Relaxed surfaces of SrCa3Ni13 (R3m)

Miller indices refer to the conventional cell with roughly a = 4.9 Å, c = 35.5 Å. A slab's termination, or an adsorbate's site, needn't be the most stable one. Unless it was free, the lattice is the bulk crystal's, which may come from another functional.

A (10-11) slab (9 Ca, 39 Ni and 3 Sr atoms, net moment 19 μB), relaxed in r2SCAN with the first 19 atoms held:
51
Lattice="4.9443 0 0 -2.4722 11.9348 0 0 0 27.8907" pbc="T T F"
Ni 0 2.516 11.688
Sr 2.472 0.512 11.951
Ni 2.472 10.592 12.174
Ca 0 8.769 12.394
Ni 2.472 6.775 12.641
Ca 0 5.339 12.807
Ni 0 0.798 13.354
Ni 1.254 2.776 13.846
Ni 3.69 2.776 13.846
Ni 2.472 8.863 13.82
Ni 2.472 4.891 14.299
Ni -1.236 10.848 14.3
Ni 1.236 10.848 14.3
Ni -1.242 7.03 14.757
Ni 1.242 7.03 14.757
Ni 0 9.014 15.24
Ca 0 4.431 15.792
Ni 2.472 3.028 15.94
Sr 0 1.024 16.202
Sr 0 0.252 7.659
Ca 2.472 8.228 8.15
Ni 0 10.149 8.097
Ca 2.472 4.478 8.254
Ni 0 6.266 8.517
Ni 2.472 0.324 9.1
Ni 1.215 2.251 9.638
Ni 3.729 2.251 9.638
Ni 0 8.359 9.634
Ni 0 4.362 9.919
Ni -1.266 10.359 10.052
Ni 1.266 10.359 10.052
Ni -1.263 6.479 10.469
Ni 1.263 6.479 10.469
Ni 2.472 8.492 10.965
Ca 2.472 3.94 11.494
Ni 0 11.041 16.485
Ca 2.472 9.256 16.622
Ni 0 7.325 16.898
Ca 2.472 5.832 17.085
Ni 2.472 1.335 17.791
Ni 1.272 3.337 18.101
Ni 3.672 3.337 18.101
Ni 0 9.4 18.372
Ni -1.241 11.37 18.494
Ni 1.241 11.37 18.494
Ni 0 5.389 18.7
Ni -1.231 7.454 18.956
Ni 1.231 7.454 18.956
Ni 2.472 9.44 19.258
Ni 0 3.428 19.963
Ca 2.472 5.045 20.324

A (10-17) slab (12 Ca, 52 Ni and 4 Sr atoms, net moment 23.8 μB), relaxed in r2SCAN with the first 25 atoms held:
68
Lattice="4.9443 0 0 -2.4722 15.4991 0 0 0 28.357" pbc="T T F"
Ca 2.472 14.365 12.021
Ni 1.236 1.65 12.473
Ni 3.708 1.65 12.473
Ni 2.472 9.408 12.466
Sr 2.472 4.458 12.906
Ni 1.254 7.39 13.248
Ni 3.69 7.39 13.248
Ni 0 15.226 13.161
Ni 0 12.834 13.32
Ni 0 5.467 13.922
Ca 0 9.842 13.967
Ni 0 3.03 14.11
Ca 2.472 11.724 14.247
Ni 0 0.632 14.265
Ni 2.472 8.75 14.86
Ni -1.23 14.207 14.949
Ni 1.23 14.207 14.949
Ca 2.472 1.626 15.294
Ni 1.236 4.41 15.747
Ni 3.708 4.41 15.747
Ni 0 12.168 15.74
Sr 0 7.218 16.179
Ni 0 2.487 16.435
Ni -1.218 10.15 16.522
Ni 1.218 10.15 16.522
Ca 2.472 6.132 7.6
Ni 2.472 10.533 7.954
Ni 2.472 3.442 8.475
Ni -1.217 8.639 8.542
Ni 1.217 8.639 8.542
Ca 0 11.606 8.638
Ni 0 6.665 9.209
Sr 0 1.701 9.302
Ni -1.241 14.349 9.342
Ni 1.241 14.349 9.342
Ni 2.472 12.398 9.756
Ni 1.176 4.648 9.919
Ni 3.769 4.648 9.919
Ni 2.472 10.031 10.135
Ni 2.472 2.678 10.646
Ca 2.472 7.062 10.679
Ni 2.472 0.283 10.815
Ca 0 8.96 11.037
Ni 0 13.331 11.027
Ni 0 5.997 11.593
Ni -1.25 11.457 11.666
Ni 1.25 11.457 11.666
Ni 0 0.11 16.604
Ca 2.472 12.564 17.245
Ni 2.472 5.815 17.344
Ni 2.472 8.368 17.353
Ni 2.472 3.406 17.496
Ca 0 14.548 17.515
Ni 0 11.552 18.103
Ni 1.206 1.489 18.281
Ni 3.739 1.489 18.281
Ni 0 9.164 18.455
Ca 0 4.303 18.701
Ni 1.212 7.128 18.94
Ni 3.732 7.128 18.94
Ni 2.472 14.982 18.996
Ni 2.472 5.205 19.556
Ni 2.472 2.859 19.714
Ni -1.258 13.036 19.69
Ni 1.258 13.036 19.69
Sr 2.472 9.825 20.026
Ni 0 11.196 20.306
Ca 2.472 0.008 20.622

A (0001) slab (6 Ca, 26 Ni and 2 Sr atoms, net moment 13.4 μB), relaxed in r2SCAN with the first 16 atoms held:
34
Lattice="4.9443 0 0 0 8.5638 0 0 0 27.2491" pbc="T T F"
Ni 0 0 11.7
Ni 0 2.855 11.681
Ni 2.472 4.282 11.7
Ni 2.472 7.137 11.681
Ca 2.472 1.427 11.777
Ca 0 5.709 11.777
Ni 0 1.428 13.614
Ni 1.236 3.568 13.614
Ni 3.708 3.568 13.614
Ni 2.472 5.709 13.614
Ni 1.236 7.85 13.614
Ni 3.708 7.85 13.614
Sr 2.472 1.427 15.482
Sr 0 5.709 15.482
Ni 0 0 15.598
Ni 2.472 4.282 15.598
Ni 0 8.556 7.953
Ca 2.472 1.526 8.15
Ca 0 5.638 8.21
Ni 0 1.456 9.745
Ni 1.235 3.58 9.81
Ni 3.709 3.58 9.81
Ni 2.472 5.703 9.813
Ni 1.251 7.835 9.755
Ni 3.693 7.835 9.755
Ni 0 1.392 17.549
Ni 1.252 3.584 17.54
Ni 3.692 3.584 17.54
Ni 2.472 5.748 17.456
Ni 1.267 7.828 17.452
Ni 3.677 7.828 17.452
Ca 2.472 1.329 19.148
Ca 0 5.791 19.064
Ni 0 2.861 19.331

A (01-12) slab (9 Ca, 39 Ni and 3 Sr atoms, net moment 18.3 μB), relaxed in r2SCAN with the first 17 atoms held:
51
Lattice="4.9443 0 0 0 12.1881 0 0 0 27.2871" pbc="T T F"
Ca 2.472 2.22 11.863
Ni 1.218 11.643 11.942
Ni 3.727 11.643 11.942
Ni 0 3.624 12.208
Ca 2.472 5.578 12.672
Ni 0 1.28 13.104
Ni 0 7.363 13.102
Sr 2.472 9.179 13.539
Ni 0 5.169 14.041
Ni 0 11.149 13.992
Ca 2.472 0.328 14.343
Ni 1.23 3.125 14.28
Ni 3.714 3.125 14.28
Ni 0 8.958 14.954
Ni 1.236 6.862 15.183
Ni 3.708 6.862 15.183
Ni 2.472 4.815 15.424
Ca 0 3.155 7.337
Ni 1.259 0.633 7.882
Ni 3.686 0.633 7.882
Ni 2.472 4.661 8.19
Ca 0 6.528 8.526
Ni 2.472 2.396 8.881
Ni 2.472 8.283 9.095
Sr 0 10.254 9.113
Ni 2.472 12.176 9.834
Ni 2.472 6.16 9.999
Ni 1.206 4.125 10.092
Ni 3.739 4.125 10.092
Ca 0 1.39 10.173
Ni 2.472 9.982 10.726
Ni 1.203 7.904 11.041
Ni 3.741 7.904 11.041
Ni 0 5.83 11.262
Ca 0 1.148 16.069
Ni 1.213 10.666 16.151
Ni 3.732 10.666 16.151
Ni 2.472 2.641 16.385
Ca 0 4.547 16.791
Ni 2.472 6.301 17.273
Ni 2.472 0.182 17.431
Sr 0 8.181 17.653
Ni 2.472 10.046 18.021
Ni 1.243 2.063 18.364
Ni 3.701 2.063 18.364
Ni 2.472 4.085 18.474
Ca 0 11.572 18.95
Ni 2.472 7.944 19.12
Ni 1.227 5.908 19.246
Ni 3.717 5.908 19.246
Ni 0 3.832 19.331

A (11-29) slab (15 Ca, 65 Ni and 5 Sr atoms, net moment 31.5 μB), relaxed in r2SCAN with the first 22 atoms held:
85
Lattice="8.5638 0 0 -1.4273 13.9787 0 0 0 25.9099" pbc="T T F"
Ca 1.427 12.708 11.212
Ni 2.855 4.526 11.923
Ni 7.158 9.134 11.891
Ni 5.703 13.933 11.979
Ca 2.855 10.33 12.64
Sr 7.137 6.109 12.914
Ni 0.703 8.488 12.923
Ni 0 1.575 12.993
Ni 5.709 1.592 13.004
Ca 2.855 1.657 13.044
Ni 0.714 3.87 12.971
Ni 4.995 3.87 12.971
Ni 1.427 6.207 12.976
Ni 4.985 8.468 12.954
Ni 0 10.868 12.977
Ni -0.71 13.275 13.031
Ni 3.572 13.281 13.022
Ca 5.709 11.396 13.307
Ni 7.137 3.214 14.019
Ni 2.876 7.822 13.987
Ni 1.421 12.622 14.074
Ca 7.137 9.018 14.735
Ni 7.139 11.794 7.942
Ni 7.142 2.592 8.006
Ca 2.581 12.97 8.05
Sr 6.995 8.739 8.447
Ca 2.83 4.193 8.678
Ni 1.362 8.881 8.808
Ca 7.13 0.038 8.93
Ni 0.687 1.924 8.926
Ni 5.025 1.951 8.93
Ni -0.067 4.259 8.891
Ni 0.619 11.112 8.873
Ni 4.994 11.195 8.859
Ni -0.064 13.506 8.885
Ni 5.797 4.185 8.952
Ni 5.056 6.359 8.955
Ni 0.617 6.604 9.055
Ni 2.855 10.529 9.716
Ni 2.863 1.255 9.753
Ni 7.141 5.898 9.905
Ca 7.099 11.656 10.616
Sr 2.854 7.442 10.81
Ni 0.651 9.73 10.849
Ni 4.972 9.815 10.805
Ni 4.243 12.234 10.828
Ni 0.703 0.617 10.935
Ni 5.01 0.603 10.906
Ni 1.513 2.906 10.891
Ni 4.226 2.894 10.9
Ni 0.752 5.157 10.904
Ni 4.977 5.162 10.944
Ni 5.717 7.562 10.87
Ca 7.164 2.921 10.978
Sr 2.872 4.807 15.008
Ni 0.757 7.183 15.007
Ni 4.208 0.245 15.081
Ni 1.485 0.274 15.128
Ca 7.142 0.371 15.09
Ni 0.672 2.603 15.08
Ni 5.013 2.553 15.084
Ni 5.723 4.856 15.078
Ni 4.93 7.215 15.053
Ni -0.661 11.973 15.091
Ni 3.571 11.976 15.105
Ni 4.281 9.482 15.155
Ca 1.483 10.046 15.438
Ni 7.084 6.531 16.076
Ni 5.75 11.213 16.133
Ni 2.872 1.902 16.212
Ni 0.543 5.737 16.813
Ni 5.048 1.16 17.027
Ni 5.053 6.005 17.011
Ni -0.062 8.198 17.016
Ni -0.714 10.574 17.028
Ni 0.626 1.29 17.07
Ni 1.349 3.543 17.124
Ni 3.702 10.666 17.095
Ni 4.398 12.911 17.106
Ni 7.088 12.912 17.068
Ca 2.666 7.558 17.289
Sr 6.954 3.585 17.422
Ca 1.429 13.057 17.404
Ca 5.868 8.716 17.807
Ni 7.143 0.621 17.957

A (01-15) slab (9 Ca, 39 Ni and 3 Sr atoms, net moment 18.7 μB), relaxed in r2SCAN with the first 19 atoms held:
51
Lattice="4.9443 0 0 2.4722 13.8322 0 0 0 26.4179" pbc="T T F"
Ca 4.944 5.726 11.382
Ca 4.944 11.236 11.368
Ni 3.703 8.412 12.163
Ni 6.186 8.412 12.163
Ni 2.472 12.809 12.315
Ni 1.218 3.407 12.497
Ni 3.727 3.407 12.497
Ni 2.472 10.434 12.551
Sr 2.472 0.577 13.279
Ca 2.472 6.068 13.254
Ni 4.944 9.68 13.763
Ni 4.944 7.303 14.005
Ni 3.708 11.704 14.15
Ni 6.18 11.704 14.15
Ni 4.944 4.798 14.155
Ni 4.944 2.319 14.304
Ni 2.472 13.772 14.562
Ca 2.472 3.517 15.05
Ca 2.472 9.027 15.036
Ca 2.472 13.236 7.705
Ni 3.697 10.697 8.645
Ni 6.192 10.697 8.645
Ni 2.472 1.054 8.774
Ni 1.272 5.66 8.975
Ni 3.672 5.66 8.975
Ni 4.944 12.607 8.999
Ca 4.944 8.235 9.162
Sr 4.944 2.881 9.348
Ni 2.472 11.933 10.171
Ni 2.472 9.494 10.338
Ni 1.203 0.138 10.515
Ni 3.741 0.138 10.515
Ni 2.472 7.071 10.465
Ni 2.472 4.516 10.659
Ni 2.472 2.178 10.85
Ni 1.226 6.168 15.772
Ni 3.718 6.168 15.772
Ni 4.944 10.524 15.979
Ni 1.19 1.246 16.213
Ni 3.754 1.246 16.213
Ni 4.944 8.062 16.46
Sr 2.472 12.174 16.853
Ca 4.944 3.993 17.203
Ni 2.472 7.48 17.305
Ni 2.472 5.036 17.452
Ni 2.472 0.06 17.775
Ni 2.472 2.524 17.767
Ni 3.694 9.555 17.754
Ni 6.195 9.555 17.754
Ni 4.944 11.549 18.205
Ca 4.944 1.035 18.96

A (11-29) slab (15 Ca, 65 Ni and 5 Sr atoms, net moment 31.7 μB), relaxed in r2SCAN with the first 22 atoms held:
85
Lattice="8.5638 0 0 -1.4273 13.9787 0 0 0 25.8221" pbc="T T F"
Ca 2.855 1.353 11.124
Ni 2.855 7.149 11.836
Ni 7.158 11.757 11.803
Ni 7.13 2.578 11.891
Ca 2.855 12.953 12.552
Sr 7.137 8.732 12.827
Ni 0.703 11.111 12.835
Ni 0.717 1.919 12.944
Ni 4.999 1.925 12.934
Ni 0 4.198 12.905
Ni 5.709 4.215 12.916
Ni 0.714 6.493 12.883
Ni 4.995 6.493 12.883
Ni 1.427 8.831 12.888
Ni 4.985 11.091 12.867
Ni 0 13.491 12.889
Ca 2.855 4.28 12.957
Ca 7.137 0.041 13.22
Ni 7.137 5.837 13.931
Ni 2.876 10.445 13.899
Ni 2.848 1.266 13.987
Ca 7.137 11.641 14.647
Ni 7.165 5.185 7.932
Ca 4.051 1.711 7.978
Sr 6.983 11.383 8.371
Ca 2.841 6.798 8.596
Ca 7.217 2.583 8.724
Ni 1.315 11.523 8.717
Ni 1.471 2.175 8.844
Ni 0.698 4.538 8.848
Ni 5.07 4.546 8.849
Ni -0.061 6.879 8.802
Ni 4.776 13.744 8.781
Ni 0.675 13.821 8.82
Ni 5.808 6.797 8.86
Ni 5.068 8.975 8.854
Ni 0.6 9.235 8.954
Ni 2.885 3.898 9.699
Ni 2.785 13.14 9.701
Ni 7.14 8.517 9.813
Ca 8.512 0.285 10.462
Ni 5.676 0.883 10.738
Sr 2.849 10.061 10.705
Ni 4.959 12.423 10.732
Ni 0.696 3.23 10.85
Ni 5.041 3.217 10.806
Ni 1.506 5.532 10.809
Ni 4.248 5.514 10.812
Ni 0.751 7.785 10.812
Ni 4.979 7.782 10.848
Ni 5.72 10.181 10.777
Ni 0.64 12.365 10.762
Ca 7.172 5.522 10.883
Sr 2.857 7.44 14.889
Ni 0.751 9.794 14.938
Ni 0.764 0.624 15.006
Ni 5.003 0.626 15.018
Ni 1.496 2.901 15.046
Ni 4.214 2.871 14.996
Ca 7.147 3.002 15.003
Ni 0.672 5.202 14.981
Ni 5.024 5.185 14.992
Ni 5.738 7.49 14.99
Ni 4.936 9.842 14.992
Ni 4.286 12.113 15.066
Ca 1.47 12.698 15.324
Ni 2.891 4.526 16.128
Ni 7.108 9.112 16.06
Ni 5.755 13.831 16.051
Ni 5.061 3.801 16.939
Ni 0.704 8.433 16.856
Ni 4.868 8.542 16.9
Ni -0.078 10.838 16.925
Ni -0.717 13.198 16.944
Ni -0.051 1.553 16.985
Ni 5.84 1.575 17.013
Ni 0.632 3.907 16.986
Ni 1.379 6.123 17.046
Ni 3.715 13.313 17.007
Ca 2.675 10.384 17.188
Ca 2.867 1.705 17.322
Sr 6.961 6.279 17.372
Ca 5.881 11.255 17.723
Ni 2.876 7.705 17.773
Ni 7.152 3.265 17.869

A (11-29) slab (15 Ca, 65 Ni and 5 Sr atoms, net moment 31.5 μB), relaxed in r2SCAN with the first 33 atoms held:
85
Lattice="8.5638 0 0 -1.4273 13.9787 0 0 0 25.2169" pbc="T T F"
Ni 2.876 13.068 11.143
Ni 2.848 3.89 11.23
Ni 7.137 8.46 11.175
Ca 0 0.286 11.891
Ni 5.709 0.824 12.228
Ni 4.282 5.51 12.245
Ni 0.714 7.805 12.222
Ni 4.995 7.804 12.223
Sr 2.855 10.044 12.166
Ni 5.709 10.142 12.227
Ni 0.703 12.403 12.206
Ni 4.985 12.422 12.175
Ni 0.717 3.237 12.273
Ni 4.999 3.231 12.283
Ni 1.427 5.527 12.255
Ca 7.137 5.592 12.296
Ca 2.855 1.353 12.559
Ni 7.158 11.757 13.238
Ni 7.13 2.578 13.326
Ni 2.855 7.149 13.27
Ca 2.855 12.953 13.987
Ni 0 4.198 14.34
Ni 0.714 6.493 14.318
Ni 4.995 6.493 14.318
Sr 7.137 8.732 14.261
Ni 1.427 8.831 14.323
Ni 0.703 11.111 14.27
Ni 4.985 11.091 14.301
Ni 0 13.491 14.324
Ni 0.717 1.919 14.378
Ni 4.999 1.925 14.369
Ni 5.709 4.215 14.351
Ca 2.855 4.28 14.391
Ca -0.223 2.995 7.33
Sr 2.705 12.688 7.738
Ca 2.916 4.18 8.017
Ca 7.137 8.149 7.987
Ni 1.939 1.141 8.114
Ni 1.624 8.002 8.141
Ni 4.179 8.069 8.142
Ni 5.596 12.811 8.077
Ni 6.395 1.143 8.165
Ni 5.737 3.484 8.175
Ni 0.673 5.906 8.208
Ni 5.116 5.878 8.211
Ni 0.836 10.21 8.165
Ni 4.904 10.486 8.251
Ni -0.048 0.467 9.031
Ni 7.17 5.186 9.073
Ni 2.884 9.773 9.134
Ca 4.212 1.647 9.761
Sr 7.149 11.358 10.035
Ni 1.407 2.211 10.067
Ni 0.774 4.528 10.139
Ni 0.734 9.032 10.131
Ni 5.026 9.071 10.123
Ni 1.451 11.473 10.095
Ni 0.685 13.732 10.058
Ni 4.921 13.691 10.108
Ni 4.968 4.541 10.184
Ni -0.041 6.795 10.211
Ni 5.789 6.828 10.2
Ca 2.886 6.861 10.276
Ca 7.158 2.684 10.458
Ca 7.157 0.02 14.58
Ni 7.154 5.803 15.443
Ni 2.847 10.464 15.445
Ni 2.842 1.13 15.464
Ni 4.997 9.744 16.236
Ni 0.627 9.854 16.25
Ni 5.044 0.608 16.335
Ni 0.765 5.122 16.296
Ni 4.901 5.203 16.325
Ca 7.071 11.654 16.344
Ni 4.319 12.191 16.336
Ni 0.656 0.633 16.374
Ni 4.179 2.842 16.362
Ni 1.53 2.865 16.389
Ni 5.685 7.418 16.405
Ca 7.12 2.984 16.642
Sr 2.696 7.584 16.671
Ni 7.169 9.009 17.141
Ca 1.656 12.652 17.094
Ni 2.848 4.571 17.23
Ni 5.668 13.965 17.246

A (11-20) slab (15 Ca, 65 Ni and 5 Sr atoms, net moment 30.5 μB), relaxed in r2SCAN with the first 34 atoms held:
85
Lattice="8.5638 0 0 2.8546 11.8491 0 0 0 26.5431" pbc="T T F"
Sr 4.282 0 11.427
Ni 7.137 0.116 11.427
Ni 8.585 2.021 11.427
Ca 4.282 3.432 11.427
Ni 1.427 4.067 11.427
Ca 7.137 4.69 11.427
Ni 2.848 6.136 11.427
Ni 4.282 8.048 11.427
Ca 7.137 8.144 11.427
Ni 9.991 8.067 11.427
Ni 2.855 9.981 11.427
Ni 2.13 2.021 12.644
Ni 6.412 2.021 12.681
Ni 4.999 6.136 12.668
Ni 9.281 6.136 12.657
Ni 4.995 9.981 12.663
Ni 9.277 9.981 12.663
Sr 0 0 13.899
Ni 2.855 0.116 13.899
Ni 4.303 2.021 13.899
Ca 8.564 3.432 13.899
Ni 5.709 4.067 13.899
Ca 2.855 4.69 13.899
Ni 7.13 6.136 13.899
Ni 8.564 8.048 13.899
Ca 2.855 8.144 13.899
Ni 5.709 8.067 13.899
Ni 7.137 9.981 13.899
Ni 6.412 2.021 15.116
Ni 4.999 6.136 15.129
Ni 9.281 6.136 15.141
Ni 4.995 9.981 15.135
Ni 9.277 9.981 15.135
Ni 2.13 2.021 15.153
Ni 2.246 1.951 7.842
Ni 6.167 2.058 7.836
Ni 5.232 6.1 7.845
Ni 5.232 9.925 7.832
Ni 9.202 6.271 7.878
Ca 8.467 3.527 8.609
Ca 2.944 4.64 8.644
Ni 3.05 0.051 8.837
Sr 2.885 11.829 8.817
Ca 2.901 8.094 8.917
Ni 5.599 0.099 8.975
Ni 4.236 2.067 9.025
Ni 5.716 4.089 8.972
Ni 7.193 6.102 9.047
Ni 5.832 8.04 8.984
Ni 8.536 8.052 9.115
Ni 7.216 9.961 9.061
Ni 6.466 2.006 10.162
Ni 2.057 2.076 10.168
Ni 4.974 6.129 10.184
Ni 9.363 6.086 10.2
Ni 4.992 9.957 10.171
Ni 9.296 10.02 10.221
Sr 4.295 0.032 16.314
Ca 4.245 3.452 16.328
Ca 7.174 4.667 16.326
Ca 7.149 8.133 16.25
Ni 7.167 0.119 16.404
Ni 10.015 8.041 16.416
Ni 4.272 8.057 16.437
Ni 2.842 9.986 16.441
Ni 8.612 2.034 16.507
Ni 1.436 4.051 16.541
Ni 2.845 6.1 16.483
Ni 6.442 2.071 17.55
Ni 9.231 9.965 17.54
Ni 2.135 2.024 17.648
Ni 4.986 6.089 17.597
Ni 9.284 6.09 17.637
Ni 4.972 10.069 17.581
Ni 5.842 8.091 18.545
Ni 5.729 4.049 18.642
Ni 4.375 2.015 18.689
Ni 7.081 6.087 18.685
Ni 8.423 8.045 18.651
Ni 7.105 10.038 18.655
Ni 2.947 0.145 18.828
Ca 2.848 8.099 18.793
Sr 11.337 11.829 18.894
Ca 8.412 3.56 19.089
Ca 3.059 4.54 19.083

A (01-18) slab (12 Ca, 52 Ni and 4 Sr atoms, net moment 24 μB), relaxed in r2SCAN with the first 25 atoms held:
68
Lattice="4.9443 0 0 0 16.4554 0 0 0 27.466" pbc="T T F"
Ca 0 14.499 11.47
Ni 2.472 10.611 11.658
Ni 0 2.456 11.758
Ni 0 4.825 12.058
Ni 2.472 13.06 12.065
Ni 2.472 15.536 12.478
Ca 0 11.612 12.652
Ni 2.472 1.452 12.772
Ni 1.218 9.103 13.222
Ni 3.727 9.103 13.222
Sr 2.472 6.17 13.354
Ni 1.236 3.339 13.599
Ni 3.708 3.339 13.599
Ca 0 0.531 13.867
Ni 1.242 14.057 14.012
Ni 3.703 14.057 14.012
Ni 0 5.263 14.462
Ca 2.472 11.528 14.553
Ni 0 7.64 14.741
Ni 2.472 15.941 14.841
Ni 2.472 1.854 15.141
Ni 0 10.089 15.148
Ni 0 12.565 15.561
Ca 2.472 8.641 15.735
Ni 0 14.936 15.855
Ca 0 6.297 7.67
Ca 2.472 1.07 8.02
Ni 1.228 3.563 7.99
Ni 3.716 3.563 7.99
Ni 0 11.61 8.319
Ni 2.472 5.343 8.787
Ni 0 13.791 8.825
Ni 2.472 7.629 9.075
Ni 0 16.093 9.085
Ca 2.472 14.486 9.307
Ni 0 2.048 9.38
Ni 0 4.457 9.75
Sr 0 9.221 10.129
Ni 1.273 12.092 10.151
Ni 3.671 12.092 10.151
Ni 1.212 6.326 10.568
Ni 3.732 6.326 10.568
Ca 2.472 3.43 10.786
Ni 1.265 0.584 10.87
Ni 3.679 0.584 10.87
Ni 2.472 8.256 11.362
Sr 0 3.253 16.438
Ni 1.198 6.157 16.408
Ni 3.746 6.157 16.408
Ni 1.238 0.34 16.726
Ni 3.707 0.34 16.726
Ca 2.472 14.01 16.948
Ni 1.236 11.067 17.02
Ni 3.708 11.067 17.02
Ni 2.472 2.24 17.497
Ni 2.472 4.741 17.89
Ca 0 8.676 17.86
Ni 0 12.768 18.048
Ni 2.472 7.175 18.157
Ni 0 15.228 18.169
Ni 2.472 9.6 18.437
Ni 2.472 11.993 18.823
Ni 1.21 3.159 19.19
Ni 3.734 3.159 19.19
Ca 0 5.665 19.24
Sr 2.472 0.246 19.647
Ni 1.241 13.866 19.661
Ni 3.703 13.866 19.661

A (11-26) slab (15 Ca, 65 Ni and 5 Sr atoms, net moment 31.1 μB), relaxed in r2SCAN with the first 32 atoms held:
85
Lattice="8.5638 0 0 2.8546 12.8393 0 0 0 26.8078" pbc="T T F"
Ca 2.855 2.425 11.367
Ni 4.985 12.317 11.496
Ni 9.267 12.331 11.462
Sr 7.137 9.983 11.842
Ni 7.13 3.759 11.923
Ni 9.991 10.09 11.887
Ni 4.995 7.783 12.263
Ni 9.277 7.783 12.263
Ni 2.876 11.848 12.62
Ni 5.709 5.541 12.667
Ni 8.564 5.523 12.659
Ca 2.855 5.612 12.697
Ni 4.999 3.285 13.059
Ni 9.281 3.28 13.069
Ca 4.282 0.311 13.163
Ni 1.427 0.897 13.408
Ni 7.137 7.307 13.404
Ca 7.137 1.473 13.648
Ni 4.985 11.379 13.744
Ni 9.267 11.365 13.778
Sr 2.855 9.031 14.123
Ni 2.848 2.807 14.205
Ni 5.709 9.138 14.168
Ni 4.995 6.831 14.545
Ni 9.277 6.831 14.545
Ni 1.427 4.589 14.949
Ni 4.282 4.571 14.941
Ni 7.158 10.896 14.902
Ca 7.137 4.66 14.978
Ni 0.717 2.333 15.34
Ni 4.999 2.328 15.351
Ca 2.855 12.198 15.445
Ni 5.192 9.507 7.849
Ca 2.888 7.316 8.049
Ca 4.038 2.13 8.228
Ni 8.554 1.062 8.282
Ni 8.392 7.207 8.32
Ni 5.875 7.308 8.261
Ni 4.931 5.23 8.616
Ni 9.428 5.175 8.633
Ca 7.168 3.553 8.748
Ni 1.375 2.825 8.953
Ni 7.19 9.154 8.992
Ni 2.049 0.467 9.302
Ni 6.424 0.63 9.293
Sr 2.669 10.961 9.332
Ni 5.731 11.095 9.486
Ni 2.898 4.65 9.602
Ni 9.26 8.624 10.019
Ni 4.987 8.727 9.988
Ni 4.304 0.002 10.245
Ni 1.534 6.478 10.426
Ni 4.24 6.487 10.427
Ca 7.142 6.523 10.549
Ni 5.034 4.212 10.763
Ni 9.268 4.227 10.804
Ca 8.512 1.322 10.935
Ni 5.688 1.915 11.061
Ni 2.864 8.322 11.082
Ni 2.848 6.336 15.749
Ni 8.565 12.743 15.802
Ca 2.901 0.436 15.873
Ni 5.025 10.422 16.013
Ni 9.229 10.485 16.063
Sr 7.165 8.133 16.357
Ni 7.129 1.763 16.534
Ni 10.003 8.159 16.467
Ni 4.953 5.876 16.821
Ni 9.243 5.869 16.769
Ni 8.45 3.597 17.182
Ni 2.825 10.014 17.201
Ca 2.857 3.626 17.324
Ni 5.827 3.586 17.253
Ni 0.778 1.352 17.489
Ni 4.946 1.349 17.555
Ni 7.154 5.493 17.824
Ni 4.329 11.804 17.871
Ni 4.822 9.35 18.066
Ni 9.398 9.597 18.202
Ca 7.024 11.144 18.172
Ni 2.83 0.824 18.502
Ca 10.202 12.493 18.549
Ni 5.665 7.262 18.624
Sr 2.713 7.196 18.848
Ni 5.156 5.033 18.951

A (0001) slab (3 Ca, 13 Ni and 1 Sr atoms, net moment 6.8 μB), relaxed in r2SCAN with the first 8 atoms held:
17
Lattice="4.9443 0 0 -2.4722 4.2819 0 0 0 26.6258" pbc="T T F"
Ni 2.472 1.427 11.057
Ni 0 2.855 11.077
Ca 0 0 11.154
Ni 2.472 0 12.991
Ni -1.236 2.141 12.991
Ni 1.236 2.141 12.991
Sr 0 0 14.859
Ni 0 2.855 14.975
Ca 0 0 7.644
Ni 2.472 0.001 9.171
Ni 1.237 2.141 9.171
Ni 3.708 2.141 9.171
Ni -1.226 2.147 16.891
Ni 1.226 2.147 16.891
Ni 0 4.271 16.891
Ca 0 0 18.601
Ni 2.472 1.427 18.689
